Relaxed structures: Cmcm Fe3Al2Si4(010) on P-4m2 InGaSb2(112) [zincblende (110)]

3 cells of Fe3Al2Si4(010) on 2 of InGaSb2(112), with [10-1] along [20-1]; the film is strained by +3.4% and +0.7% in the plane and −0.8% along its normal. The learned potential PET-MAD placed the film on the substrate, for up to three pairs of terminations. DFT then relaxed up to 6 Å on each side of the interface, with the rest of the substrate held and the rest of the film rigid, and the same atoms of each slab alone.

The interface (24 Al, 36 Fe, 20 Ga, 20 In, 40 Sb and 48 Si atoms), relaxed in r2SCAN+rVV10:
188
Lattice="6.2857 8.9621 0 -6.2857 8.9621 0 0 0 48" pbc="T T F"
Sb -4.79 8.559 7.222
Sb 1.496 8.559 7.222
Sb 1.278 4.318 7.372
Sb 1.278 13.28 7.372
Ga -3.583 6.405 8.128
Ga 2.702 6.405 8.128
In -3.607 10.956 8.064
In 2.678 10.956 8.064
Ga 0.04 4.2 9.746
In 0.081 8.692 9.697
Ga 0.04 13.162 9.746
In 0.081 17.654 9.697
Sb -1.519 6.367 9.751
Sb -1.518 15.329 9.751
Sb -1.528 11.007 9.907
Sb 4.758 11.007 9.907
Sb 1.571 4.149 11.959
In -3.143 6.468 12.037
In 3.143 6.468 12.037
Ga -3.143 10.949 12.037
Ga 3.143 10.949 12.037
Sb 1.571 13.111 11.959
Sb -4.714 8.787 12.114
Sb 1.571 8.787 12.114
Sb -1.571 10.906 14.2
Sb 4.714 10.906 14.2
In 0 4.263 14.277
Ga 0 8.745 14.277
In 0 13.226 14.277
Ga 0 17.707 14.277
Sb -1.571 6.583 14.354
Sb -1.571 15.545 14.354
Sb -4.714 8.702 16.44
Sb 1.571 8.702 16.44
Ga -3.143 6.54 16.517
Ga 3.143 6.54 16.517
In -3.143 11.021 16.517
In 3.143 11.021 16.517
Sb 1.571 4.378 16.595
Sb 1.571 13.341 16.595
Sb -1.571 6.498 18.68
Sb -1.571 15.46 18.68
Ga 0 4.336 18.757
In 0 8.817 18.757
Sb -1.571 11.136 18.835
Sb 4.714 11.136 18.835
Ga 0 13.298 18.757
In 0 17.779 18.757
Sb 1.571 4.294 20.92
Sb 1.571 13.256 20.92
In -3.143 6.613 20.998
In 3.143 6.613 20.998
Ga -3.143 11.094 20.998
Ga 3.143 11.094 20.998
Sb -4.714 8.932 21.075
Sb 1.571 8.932 21.075
Sb -1.452 11.096 23.022
In -0.004 4.303 23.234
Ga -0.056 8.87 23.172
Ga 6.189 8.877 23.173
Sb -1.511 6.641 23.281
Sb 4.593 11.02 23.252
Sb -1.521 15.628 23.285
In 0.171 13.364 23.384
In -3.302 11.13 25.037
Sb -4.582 8.64 25.121
Ga 2.925 6.756 25.166
Sb 1.396 8.895 25.382
Sb 1.601 4.527 25.525
Ga -2.933 6.557 25.53
In 3.165 11.161 25.768
Sb 1.526 13.526 25.95
Sb -0.662 2.101 27.347
Sb 4.228 7.622 27.403
In -0.566 8.39 27.378
Sb -2.146 10.641 27.542
Ga -0.646 13.871 27.614
In -4.774 9.12 27.845
Sb -1.582 5.856 27.871
Ga 0.685 4.346 28.071
Al 3.516 5.499 29.043
Al 1.837 13.263 29.013
Al 1.597 8.69 29.105
Al 3.783 10.248 29.069
Al -0.332 11.641 29.09
Al -0.226 16.171 29.211
Fe -0.481 2.672 30.115
Fe -0.435 7.285 30.067
Fe 3.737 7.905 30.074
Fe -0.394 13.877 30.13
Fe 1.688 4.233 30.182
Fe -2.558 5.654 30.171
Fe -2.514 10.183 30.152
Fe 1.695 10.93 30.157
Fe -4.711 8.623 30.262
Si 1.73 6.527 30.463
Si 5.697 9.338 30.527
Si -0.317 9.553 30.502
Si 3.643 12.325 30.49
Si -2.396 12.467 30.498
Si 1.594 15.286 30.552
Si -0.429 4.95 30.913
Si -2.559 7.931 30.903
Si -4.633 10.915 30.89
Si -1.523 15.354 31.414
Si 2.717 9.41 31.457
Si 0.641 12.413 31.483
Si -1.359 2.044 32.148
Si 0.48 7.848 32.126
Si 2.602 4.864 32.153
Si -3.452 5.001 32.19
Si -1.613 10.822 32.161
Si 0.676 16.938 32.204
Fe 0.608 3.435 32.504
Fe -1.479 6.442 32.487
Fe 2.701 7.181 32.502
Fe 4.754 8.654 32.532
Fe -3.583 9.418 32.521
Fe 0.629 10.171 32.525
Fe 2.712 11.655 32.532
Fe -1.465 13.152 32.527
Fe 0.602 14.622 32.544
Al 0.507 1.131 33.615
Al -1.576 4.109 33.622
Al 0.721 5.768 33.604
Al -3.685 7.105 33.619
Al -1.375 8.747 33.615
Al -3.474 11.742 33.615
Si 2.707 9.427 33.799
Si 0.611 12.401 33.81
Si -1.473 15.395 33.781
Si 0.609 3.442 34.868
Si -1.486 6.43 34.868
Si -3.582 9.417 34.868
Al 2.582 7.069 35.006
Al 4.93 8.78 35.008
Al 0.487 10.056 35.006
Al 2.835 11.768 35.008
Al -1.609 13.043 35.006
Al 0.74 14.755 35.008
Fe 0.617 1.2 36.125
Fe -1.478 4.187 36.125
Fe 0.616 5.693 36.123
Fe -3.574 7.174 36.125
Fe -1.479 8.681 36.123
Fe 2.708 9.42 36.072
Fe -3.574 11.668 36.123
Fe 0.613 12.407 36.072
Fe -1.482 15.395 36.072
Si 2.818 5.01 36.481
Si 0.723 7.998 36.481
Si 4.697 10.842 36.482
Si -1.372 10.985 36.481
Si 2.602 13.829 36.482
Si 0.507 16.817 36.482
Si 0.619 3.447 37.21
Si -1.476 6.435 37.21
Si -3.571 9.422 37.21
Si 3.762 7.93 37.367
Si 1.667 10.918 37.367
Si -0.428 13.905 37.367
Si -0.321 0.543 38.181
Si -2.417 3.53 38.181
Si 1.553 6.348 38.179
Si -4.512 6.518 38.181
Si -0.542 9.335 38.179
Si -2.637 12.323 38.179
Fe -0.432 4.94 38.499
Fe 3.786 5.69 38.467
Fe -2.527 7.928 38.499
Fe 1.691 8.678 38.467
Fe 3.731 10.164 38.471
Fe -4.622 10.915 38.499
Fe -0.404 11.665 38.467
Fe 1.636 13.151 38.471
Fe -0.459 16.138 38.471
Al -0.58 2.596 39.696
Al 1.808 4.29 39.69
Al -2.676 5.584 39.696
Al -0.287 7.277 39.69
Si 3.732 7.912 39.672
Al -4.771 8.571 39.696
Al -2.382 10.264 39.69
Si 1.637 10.899 39.672
Si -0.458 13.887 39.672
Si -0.433 4.938 40.825
Si -2.528 7.926 40.825
Si -4.623 10.913 40.825

The strained slab of Cmcm Fe3Al2Si4(010) alone (24 Al, 36 Fe and 48 Si atoms), relaxed in r2SCAN+rVV10:
108
Lattice="6.2857 8.9621 0 -6.2857 8.9621 0 0 0 25.6" pbc="T T F"
Al 3.721 5.644 6.945
Al 1.626 8.632 6.945
Al 3.828 10.212 6.944
Al -0.47 11.619 6.945
Al 1.733 13.199 6.945
Al -0.362 16.187 6.944
Fe 3.774 7.928 7.934
Fe 1.679 10.916 7.934
Fe -0.416 13.903 7.934
Fe -0.467 2.662 7.984
Fe 1.73 4.232 7.984
Fe -2.562 5.649 7.983
Fe -0.365 7.22 7.984
Fe -4.658 8.636 7.984
Fe -2.461 10.207 7.983
Si 5.762 9.348 8.249
Si 3.667 12.336 8.25
Si 1.572 15.323 8.249
Si 1.786 6.508 8.25
Si -0.309 9.496 8.25
Si -2.404 12.483 8.25
Si -0.416 4.941 8.665
Si -2.512 7.928 8.664
Si -4.607 10.915 8.665
Si 2.727 9.422 9.276
Si 0.632 12.409 9.276
Si -1.464 15.397 9.276
Si -1.344 2.042 9.944
Si 2.607 4.852 9.944
Si -3.439 5.029 9.944
Si 0.511 7.84 9.945
Si -5.534 8.017 9.944
Si -1.584 10.827 9.944
Fe 0.631 3.447 10.326
Fe -1.464 6.434 10.326
Fe 2.732 7.177 10.325
Fe 4.817 8.68 10.326
Fe -3.559 9.422 10.327
Fe 0.637 10.164 10.325
Fe 2.722 11.667 10.326
Fe -1.458 13.152 10.326
Fe 0.627 14.654 10.326
Al 0.52 1.128 11.41
Al -1.575 4.115 11.41
Al 0.742 5.766 11.411
Al -3.671 7.103 11.41
Al -1.353 8.753 11.411
Al -3.448 11.741 11.411
Si 2.728 9.421 11.601
Si 0.632 12.409 11.601
Si -1.463 15.396 11.601
Si 0.628 3.445 12.671
Si -1.467 6.432 12.671
Si -3.563 9.42 12.671
Al 2.601 7.071 12.808
Al 4.949 8.783 12.81
Al 0.506 10.059 12.808
Al 2.854 11.77 12.81
Al -1.59 13.046 12.808
Al 0.758 14.758 12.81
Fe 0.636 1.202 13.928
Fe -1.459 4.189 13.928
Fe 0.635 5.696 13.926
Fe -3.555 7.177 13.928
Fe -1.46 8.683 13.926
Fe 2.727 9.422 13.874
Fe -3.555 11.671 13.926
Fe 0.632 12.41 13.874
Fe -1.463 15.397 13.874
Si 2.837 5.013 14.283
Si 0.742 8 14.283
Si 4.716 10.844 14.284
Si -1.353 10.988 14.283
Si 2.621 13.832 14.284
Si 0.526 16.819 14.284
Si 0.638 3.45 15.012
Si -1.457 6.437 15.012
Si -3.552 9.425 15.012
Si 3.781 7.933 15.17
Si 1.686 10.92 15.17
Si -0.409 13.908 15.17
Si -0.302 0.546 15.983
Si -2.398 3.533 15.983
Si 1.572 6.351 15.982
Si -4.493 6.52 15.983
Si -0.523 9.338 15.982
Si -2.618 12.325 15.982
Fe -0.413 4.943 16.301
Fe 3.805 5.693 16.27
Fe -2.508 7.93 16.301
Fe 1.71 8.68 16.27
Fe 3.75 10.166 16.273
Fe -4.603 10.918 16.301
Fe -0.385 11.668 16.27
Fe 1.655 13.154 16.273
Fe -0.441 16.141 16.273
Al -0.561 2.599 17.498
Al 1.827 4.292 17.493
Al -2.657 5.586 17.498
Al -0.268 7.279 17.493
Si 3.751 7.915 17.474
Al -4.752 8.574 17.498
Al -2.364 10.267 17.493
Si 1.656 10.902 17.474
Si -0.439 13.889 17.474
Si -0.414 4.941 18.628
Si -2.509 7.928 18.628
Si -4.604 10.915 18.628

The interface (24 Al, 36 Fe, 20 Ga, 20 In, 40 Sb and 48 Si atoms), relaxed in r2SCAN+rVV10:
188
Lattice="6.2857 8.9621 0 -6.2857 8.9621 0 0 0 48" pbc="T T F"
Sb -4.79 8.559 7.411
Sb 1.496 8.559 7.411
Sb 1.278 4.318 7.562
Sb 1.278 13.28 7.562
Ga -3.583 6.405 8.317
Ga 2.702 6.405 8.317
In -3.607 10.956 8.254
In 2.678 10.956 8.254
Ga 0.04 4.2 9.935
Sb -1.519 6.367 9.94
In 0.081 8.692 9.886
Ga 0.04 13.162 9.935
Sb -1.518 15.329 9.94
In 0.081 17.654 9.886
Sb -1.528 11.007 10.096
Sb 4.758 11.007 10.096
Sb 1.571 4.149 12.149
Sb 1.571 13.111 12.149
In -3.143 6.468 12.226
In 3.143 6.468 12.226
Ga -3.143 10.949 12.226
Ga 3.143 10.949 12.226
Sb -4.714 8.787 12.303
Sb 1.571 8.787 12.303
Sb -1.571 10.906 14.389
Sb 4.714 10.906 14.389
In 0 4.263 14.466
Sb -1.571 6.583 14.544
Ga 0 8.745 14.466
In 0 13.226 14.466
Sb -1.571 15.545 14.544
Ga 0 17.707 14.466
Sb -4.714 8.702 16.629
Sb 1.571 8.702 16.629
Ga -3.143 6.54 16.706
Ga 3.143 6.54 16.706
In -3.143 11.021 16.706
In 3.143 11.021 16.706
Sb 1.571 4.378 16.784
Sb 1.571 13.341 16.784
Ga 0 4.336 18.947
Sb -1.571 6.498 18.869
In 0 8.817 18.947
Ga 0 13.298 18.947
Sb -1.571 15.46 18.869
In 0 17.779 18.947
Sb -1.571 11.136 19.024
Sb 4.714 11.136 19.024
Sb 1.571 4.294 21.11
Sb 1.571 13.256 21.11
In -3.143 6.613 21.187
In 3.143 6.613 21.187
Ga -3.143 11.094 21.187
Ga 3.143 11.094 21.187
Sb -4.714 8.932 21.265
Sb 1.571 8.932 21.265
Ga -0.058 8.965 23.337
Sb -1.486 6.739 23.396
Sb 4.765 11.037 23.354
Sb -1.667 11.073 23.377
In 0.045 4.389 23.495
In 0.074 13.282 23.464
Sb -1.513 15.596 23.457
Ga -0.007 17.803 23.467
Sb 1.626 8.774 25.35
Ga 3.1 6.599 25.5
Ga -3.081 6.763 25.467
In -3.369 11.051 25.644
In 3.203 11.066 25.682
Sb 1.776 13.502 25.704
Sb -4.876 8.697 25.808
Sb 1.479 4.508 25.935
Sb -1.269 11.333 27.445
Sb -1.405 6.954 27.562
Ga 0.016 13.655 27.666
Sb 4.397 6.544 27.773
In 0.526 9.219 27.853
Sb 4.81 10.987 28.273
Ga 0.301 4.951 28.41
In -4.962 8.628 28.777
Si -2.849 7.309 29.702
Al 2.866 5.657 29.842
Al 4.707 8.348 29.844
Al -1.8 4.204 29.945
Al 2.312 10.006 29.856
Si -1.958 11.217 29.892
Si 0.964 13.432 29.851
Al 0.646 2.494 29.968
Al 0.556 7.315 29.984
Fe 0.567 4.867 30.895
Fe -3.707 10.097 31.026
Fe 4.618 10.75 31.027
Fe -3.632 5.571 31.092
Fe 0.518 16.051 31.126
Fe 2.64 7.866 31.23
Fe -1.563 8.584 31.188
Fe 0.477 11.557 31.214
Fe -1.547 13.085 31.227
Si -1.364 6.264 31.439
Si -5.978 9.391 31.413
Si 2.692 12.152 31.41
Si -3.747 12.459 31.353
Si 0.65 9.249 31.54
Si -1.709 15.4 31.499
Si -3.685 7.845 32.017
Si 0.497 13.843 32.142
Si -1.545 10.795 32.196
Si -0.543 3.349 32.283
Si 1.598 6.302 32.392
Si 3.66 9.347 32.479
Si -4.598 10.74 33.041
Si -2.724 4.919 33.076
Si -0.4 16.714 33.126
Si -0.644 7.905 33.155
Si 1.458 10.915 33.174
Si -2.524 13.726 33.157
Fe 1.54 4.088 33.445
Fe -0.538 1.132 33.473
Fe -0.487 5.561 33.471
Fe 3.666 7.087 33.544
Fe -2.664 9.324 33.534
Fe 3.687 11.574 33.488
Fe 1.592 15.314 33.518
Fe 1.577 8.576 33.558
Fe -0.518 12.328 33.579
Al -2.511 6.988 34.607
Al -4.842 8.693 34.603
Al -0.41 9.985 34.638
Al -2.765 11.641 34.604
Al 1.706 12.997 34.615
Al -0.654 14.654 34.629
Si -0.529 3.346 34.723
Si 1.568 6.367 34.764
Si 3.657 9.319 34.798
Si -2.623 9.33 35.845
Si -0.528 12.317 35.845
Si 1.567 15.304 35.845
Al -0.393 1.02 35.989
Al 1.702 4.007 35.989
Al -0.666 5.694 35.992
Al 3.797 6.995 35.989
Al 1.429 8.681 35.992
Al 3.525 11.669 35.992
Fe -0.529 3.356 37.071
Fe 1.566 6.344 37.071
Fe -2.628 7.078 37.126
Fe -4.722 8.599 37.123
Fe 3.661 9.331 37.071
Fe -0.533 10.065 37.126
Fe -2.626 11.587 37.123
Fe 1.562 13.052 37.126
Fe -0.531 14.574 37.123
Si -2.518 4.769 37.476
Si -0.423 7.756 37.476
Si 1.673 10.744 37.476
Si -4.828 10.907 37.474
Si -2.733 13.894 37.474
Si -0.638 16.881 37.474
Si -2.628 9.333 38.161
Si -0.533 12.321 38.161
Si 1.562 15.308 38.161
Si 0.515 4.852 38.368
Si 2.61 7.839 38.368
Si 4.706 10.826 38.368
Si -1.683 6.422 39.197
Si -5.663 9.256 39.196
Si 0.412 9.409 39.197
Si -3.568 12.244 39.196
Si 2.507 12.396 39.197
Si -1.472 15.231 39.196
Fe 0.499 2.611 39.465
Fe -1.56 4.102 39.471
Fe 2.594 5.598 39.465
Fe 0.535 7.09 39.471
Fe -3.673 7.84 39.511
Fe 4.689 8.586 39.465
Fe 2.63 10.077 39.471
Fe -1.577 10.828 39.511
Fe 0.518 13.815 39.511
Al -3.605 5.548 40.523
Al -1.51 8.536 40.523
Al -3.743 10.132 40.522
Al 0.585 11.523 40.523
Al -1.648 13.119 40.522
Al 0.447 16.106 40.522
Si 0.534 4.846 40.675
Si 2.63 7.833 40.675
Si 4.725 10.82 40.675

The strained slab of Cmcm Fe3Al2Si4(010) alone (24 Al, 36 Fe and 48 Si atoms), relaxed in r2SCAN+rVV10:
108
Lattice="6.2857 8.9621 0 -6.2857 8.9621 0 0 0 24" pbc="T T F"
Si -4.121 8.13 6.569
Si -1.99 11.231 6.557
Si 0.902 13.55 6.591
Al 2.674 5.58 6.743
Al 0.444 7.156 6.717
Al 4.759 8.56 6.741
Al 0.598 2.568 6.801
Al -1.633 4.163 6.764
Al 2.529 10.151 6.765
Fe 0.551 4.844 7.739
Fe 2.619 7.853 7.745
Fe 4.717 10.83 7.73
Fe -3.634 5.618 7.797
Fe -1.558 8.549 7.795
Fe -3.659 10.1 7.766
Fe 0.52 11.547 7.791
Fe -1.507 13.169 7.773
Fe 0.482 15.992 7.782
Si -1.423 6.264 8.077
Si 0.632 9.234 8.071
Si -5.871 9.379 8.076
Si 2.718 12.262 8.08
Si -3.734 12.43 8.079
Si -1.735 15.442 8.087
Si -1.509 10.771 8.837
Si -3.603 7.808 8.859
Si 0.521 13.829 8.918
Si -0.509 3.356 9.102
Si 1.573 6.356 9.093
Si 3.668 9.342 9.1
Si -2.725 4.945 9.785
Si -0.647 7.932 9.782
Si -4.586 10.747 9.773
Si 1.455 10.91 9.779
Si -2.472 13.734 9.783
Si -0.392 16.704 9.786
Fe -0.524 1.113 10.141
Fe 1.589 4.109 10.146
Fe 3.679 11.58 10.147
Fe -0.498 5.594 10.157
Fe 3.655 7.104 10.171
Fe 1.582 8.589 10.159
Fe -2.62 9.343 10.217
Fe -0.527 12.306 10.215
Fe 1.59 15.323 10.223
Al -2.478 7.005 11.3
Al -4.834 8.685 11.281
Al -0.386 9.984 11.297
Al -2.741 11.668 11.279
Al 1.71 12.974 11.283
Al -0.638 14.651 11.303
Si -0.515 3.365 11.444
Si 1.583 6.348 11.442
Si 3.68 9.327 11.444
Si -2.607 9.332 12.515
Si -0.512 12.319 12.515
Si 1.583 15.307 12.515
Al -0.377 1.022 12.659
Al 1.719 4.01 12.659
Al -0.649 5.696 12.661
Al 3.814 6.997 12.659
Al 1.446 8.684 12.661
Al 3.541 11.671 12.661
Fe -0.513 3.359 13.741
Fe 1.583 6.346 13.741
Fe 3.678 9.334 13.741
Fe -2.612 7.08 13.796
Fe -4.705 8.602 13.793
Fe -0.516 10.067 13.796
Fe -2.61 11.589 13.793
Fe 1.579 13.055 13.796
Fe -0.515 14.576 13.793
Si -2.501 4.771 14.146
Si -0.406 7.759 14.146
Si 1.689 10.746 14.146
Si -4.812 10.909 14.143
Si -2.716 13.896 14.143
Si -0.621 16.884 14.143
Si -2.612 9.336 14.831
Si -0.516 12.323 14.831
Si 1.579 15.31 14.831
Si 0.532 4.854 15.038
Si 2.627 7.841 15.038
Si 4.722 10.829 15.038
Si -1.667 6.424 15.867
Si -5.646 9.259 15.866
Si 0.429 9.412 15.867
Si -3.551 12.246 15.866
Si 2.524 12.399 15.867
Si -1.456 15.233 15.866
Fe 0.515 2.613 16.135
Fe -1.544 4.105 16.141
Fe 2.61 5.601 16.135
Fe 0.552 7.092 16.141
Fe 4.705 8.588 16.135
Fe 2.647 10.08 16.141
Fe -3.656 7.843 16.18
Fe -1.561 10.83 16.18
Fe 0.534 13.817 16.18
Al -3.589 5.551 17.192
Al -1.494 8.538 17.192
Al -3.727 10.134 17.192
Al 0.601 11.525 17.192
Al -1.631 13.121 17.192
Al 0.464 16.109 17.192
Si 0.551 4.848 17.345
Si 2.646 7.835 17.345
Si 4.741 10.823 17.345

The interface (24 Al, 36 Fe, 20 Ga, 20 In, 40 Sb and 48 Si atoms), relaxed in r2SCAN+rVV10:
188
Lattice="6.2857 8.9621 0 -6.2857 8.9621 0 0 0 48" pbc="T T F"
Sb -4.79 8.559 7.409
Sb 1.496 8.559 7.409
Sb 1.278 4.318 7.559
Sb 1.278 13.28 7.559
Ga -3.583 6.405 8.315
Ga 2.702 6.405 8.315
In -3.607 10.956 8.251
In 2.678 10.956 8.251
Ga 0.04 4.2 9.933
Sb -1.519 6.367 9.938
In 0.081 8.692 9.884
Ga 0.04 13.162 9.933
Sb -1.518 15.329 9.938
In 0.081 17.654 9.884
Sb -1.528 11.007 10.094
Sb 4.758 11.007 10.094
Sb 1.571 4.149 12.146
Sb 1.571 13.111 12.146
In -3.143 6.468 12.224
In 3.143 6.468 12.224
Ga -3.143 10.949 12.224
Ga 3.143 10.949 12.224
Sb -4.714 8.787 12.301
Sb 1.571 8.787 12.301
Sb -1.571 10.906 14.387
Sb 4.714 10.906 14.387
In 0 4.263 14.464
Sb -1.571 6.583 14.542
Ga 0 8.745 14.464
In 0 13.226 14.464
Sb -1.571 15.545 14.542
Ga 0 17.707 14.464
Sb -4.714 8.702 16.627
Sb 1.571 8.702 16.627
Ga -3.143 6.54 16.704
Ga 3.143 6.54 16.704
In -3.143 11.021 16.704
In 3.143 11.021 16.704
Sb 1.571 4.378 16.782
Sb 1.571 13.341 16.782
Ga 0 4.336 18.945
Sb -1.571 6.498 18.867
In 0 8.817 18.945
Ga 0 13.298 18.945
Sb -1.571 15.46 18.867
In 0 17.779 18.945
Sb -1.571 11.136 19.022
Sb 4.714 11.136 19.022
Sb 1.571 4.294 21.107
Sb 1.571 13.256 21.107
In -3.143 6.613 21.185
In 3.143 6.613 21.185
Ga -3.143 11.094 21.185
Ga 3.143 11.094 21.185
Sb -4.714 8.932 21.262
Sb 1.571 8.932 21.262
In -0.123 4.365 23.31
Sb -1.528 11.019 23.28
Ga -0.042 8.851 23.352
Ga 6.229 8.901 23.415
Sb 4.62 11.035 23.423
Sb -1.449 15.588 23.438
Sb -1.628 6.714 23.526
In 0.158 13.272 23.573
Sb 1.863 8.907 25.218
Sb 1.69 4.462 25.41
In -3.289 10.943 25.422
Ga -3.453 6.666 25.48
Ga 3.261 6.638 25.567
Sb -5.02 8.777 25.77
In 3.321 11.287 25.984
Sb 1.478 13.448 26.113
Sb -1.846 6.968 27.624
In 0.699 8.476 27.586
Sb -1.423 11.479 27.561
Ga 0.656 4.028 27.73
Sb 4.286 6.518 28.07
Sb -1.429 2.379 28.528
In -5.893 8.986 28.593
Ga 0.216 13.69 28.69
Si 0.683 6.188 28.94
Si -1.549 9.215 28.947
Si -3.739 11.879 28.948
Si 4.134 8.519 29.937
Si 2.391 11.941 29.981
Si 1.292 15.413 30.021
Al 2.901 5.508 30.178
Al -3.719 9.792 30.249
Al 0.495 3.924 30.325
Al -1.68 6.774 30.266
Al 0.749 8.559 30.252
Al -1.383 11.582 30.311
Fe -1.492 9.173 31.25
Fe -1.516 2.566 31.295
Fe 0.627 6.219 31.25
Fe -5.623 8.414 31.262
Fe 2.721 9.892 31.292
Fe -3.587 12.182 31.28
Fe 0.561 12.973 31.274
Fe -3.528 5.418 31.444
Fe 4.796 6.926 31.445
Si 0.534 10.64 31.637
Si 0.684 1.784 31.668
Si -1.361 4.802 31.732
Si 2.594 7.566 31.724
Si -3.454 7.742 31.733
Si -1.625 13.622 31.73
Si 4.864 9.244 32.188
Si 2.702 12.173 32.349
Si 0.601 15.152 32.334
Si 1.679 4.726 32.629
Si -0.427 7.707 32.62
Si -2.55 10.665 32.613
Si -0.55 3.132 33.347
Si -4.746 9.107 33.336
Si 1.779 9.273 33.321
Si -0.318 12.261 33.334
Si -2.617 6.134 33.412
Si 3.853 6.278 33.406
Fe 1.654 2.471 33.684
Fe -0.403 5.46 33.724
Fe 1.629 6.944 33.721
Fe -2.509 8.467 33.716
Fe -0.436 9.942 33.675
Fe 3.777 10.653 33.688
Fe -2.555 12.899 33.726
Fe 1.647 13.653 33.733
Fe -0.424 16.688 33.724
Al -0.303 1.063 34.826
Al -2.405 4.035 34.837
Al -4.51 7.047 34.831
Al 3.621 8.358 34.831
Al 1.529 11.329 34.819
Al -0.559 14.318 34.838
Si 1.657 4.705 34.994
Si -0.438 7.693 34.994
Si -2.533 10.68 34.994
Si 3.752 10.678 36.035
Si 1.656 13.665 36.035
Si -0.439 16.653 36.035
Al 1.547 2.388 36.22
Al -0.548 5.376 36.22
Al 1.77 7.024 36.222
Al -2.644 8.363 36.22
Al -0.325 10.011 36.222
Al -2.42 12.999 36.222
Fe -0.437 0.985 37.299
Fe -2.533 3.973 37.299
Fe 1.66 4.705 37.297
Fe -4.628 6.96 37.299
Fe -0.435 7.693 37.297
Fe 3.757 8.429 37.302
Fe -2.531 10.68 37.297
Fe 1.662 11.416 37.302
Fe -0.433 14.404 37.302
Si -0.319 3.303 37.671
Si 3.634 6.11 37.675
Si -2.414 6.29 37.671
Si 1.539 9.098 37.675
Si -4.509 9.278 37.671
Si -0.556 12.085 37.675
Si 3.754 10.683 38.338
Si 1.659 13.671 38.338
Si -0.436 16.658 38.338
Si 0.612 6.201 38.908
Si -1.483 9.188 38.908
Si -3.579 12.175 38.908
Si 0.497 1.644 39.372
Si -1.598 4.631 39.372
Si -3.693 7.619 39.372
Si 2.821 7.775 39.377
Si 0.726 10.763 39.377
Si -1.369 13.75 39.377
Fe 0.545 3.91 39.652
Fe 2.769 5.503 39.656
Fe -1.55 6.897 39.652
Fe 0.674 8.491 39.656
Fe 4.801 9.192 39.673
Fe -3.645 9.884 39.652
Fe -1.421 11.478 39.656
Fe 2.706 12.179 39.673
Fe 0.611 15.167 39.673
Al -1.423 2.519 40.677
Al -3.518 5.506 40.677
Al 4.744 6.904 40.68
Al -5.613 8.494 40.677
Al 2.649 9.891 40.68
Al 0.554 12.879 40.68

The strained slab of Cmcm Fe3Al2Si4(010) alone (24 Al, 36 Fe and 48 Si atoms), relaxed in r2SCAN+rVV10:
108
Lattice="6.2857 8.9621 0 -6.2857 8.9621 0 0 0 25.6" pbc="T T F"
Si 0.61 6.217 6.874
Si -1.492 9.159 6.877
Si -3.612 12.131 6.855
Al 0.46 3.849 8.01
Al 2.819 5.487 8.019
Al -1.617 6.831 8.042
Si 4.286 8.68 8.048
Al -3.743 9.831 8.046
Al -1.404 11.502 8.02
Al 0.72 8.505 8.086
Si 2.137 11.834 8.058
Si 1.002 15.431 8.089
Fe -1.469 2.51 9.285
Fe -3.551 5.426 9.282
Fe 0.634 6.197 9.3
Fe -5.694 8.467 9.272
Fe -1.495 9.18 9.29
Fe 2.695 9.899 9.254
Fe -3.603 12.15 9.309
Fe 0.524 13.009 9.261
Fe -1.413 15.752 9.251
Si 0.728 1.826 9.579
Si -1.323 4.798 9.585
Si 2.599 7.545 9.594
Si -3.472 7.763 9.579
Si 0.453 10.611 9.586
Si -1.704 13.495 9.601
Si 4.853 9.245 10.293
Si 2.761 12.197 10.322
Si 0.606 15.149 10.418
Si 1.654 4.69 10.586
Si -0.435 7.687 10.579
Si -2.549 10.662 10.585
Si -0.569 3.115 11.277
Si -2.651 6.098 11.274
Si 3.893 6.266 11.275
Si -4.762 9.097 11.266
Si 1.767 9.255 11.261
Si -0.319 12.268 11.276
Fe -2.536 8.424 11.647
Fe -0.449 9.932 11.643
Fe 1.65 2.453 11.665
Fe -0.423 5.45 11.661
Fe 1.667 6.936 11.652
Fe 3.738 10.66 11.685
Fe -2.557 12.896 11.68
Fe 1.669 13.634 11.696
Fe -0.464 16.672 11.688
Al -0.297 1.07 12.79
Al -2.39 4.049 12.792
Al -4.49 7.041 12.776
Al 3.6 8.324 12.773
Al 1.508 11.308 12.774
Al -0.58 14.303 12.796
Si 1.653 4.696 12.95
Si -0.443 7.683 12.95
Si -2.538 10.67 12.95
Si 3.747 10.668 13.99
Si 1.652 13.656 13.99
Si -0.444 16.643 13.99
Al 1.542 2.379 14.176
Al -0.553 5.366 14.176
Al 1.765 7.014 14.178
Al -2.648 8.353 14.176
Al -0.33 10.001 14.178
Al -2.425 12.989 14.178
Fe -0.442 0.976 15.255
Fe -2.537 3.963 15.255
Fe 1.655 4.696 15.253
Fe -4.633 6.95 15.255
Fe -0.44 7.683 15.253
Fe 3.753 8.419 15.257
Fe -2.535 10.67 15.253
Fe 1.657 11.407 15.257
Fe -0.438 14.394 15.257
Si -0.323 3.293 15.627
Si 3.629 6.1 15.631
Si -2.419 6.281 15.627
Si 1.534 9.088 15.631
Si -4.514 9.268 15.627
Si -0.561 12.075 15.631
Si 3.749 10.673 16.294
Si 1.654 13.661 16.294
Si -0.441 16.648 16.294
Si 0.607 6.191 16.863
Si -1.488 9.178 16.863
Si -3.583 12.166 16.863
Si 0.492 1.634 17.327
Si -1.603 4.622 17.327
Si -3.698 7.609 17.327
Si 2.816 7.766 17.332
Si 0.721 10.753 17.332
Si -1.374 13.74 17.332
Fe 0.541 3.9 17.608
Fe 2.764 5.494 17.612
Fe -1.555 6.887 17.608
Fe 0.669 8.481 17.612
Fe 4.796 9.182 17.629
Fe -3.65 9.875 17.608
Fe -1.426 11.468 17.612
Fe 2.701 12.17 17.629
Fe 0.606 15.157 17.629
Al -1.428 2.509 18.633
Al -3.523 5.496 18.633
Al 4.739 6.894 18.636
Al -5.618 8.484 18.633
Al 2.644 9.882 18.636
Al 0.549 12.869 18.636
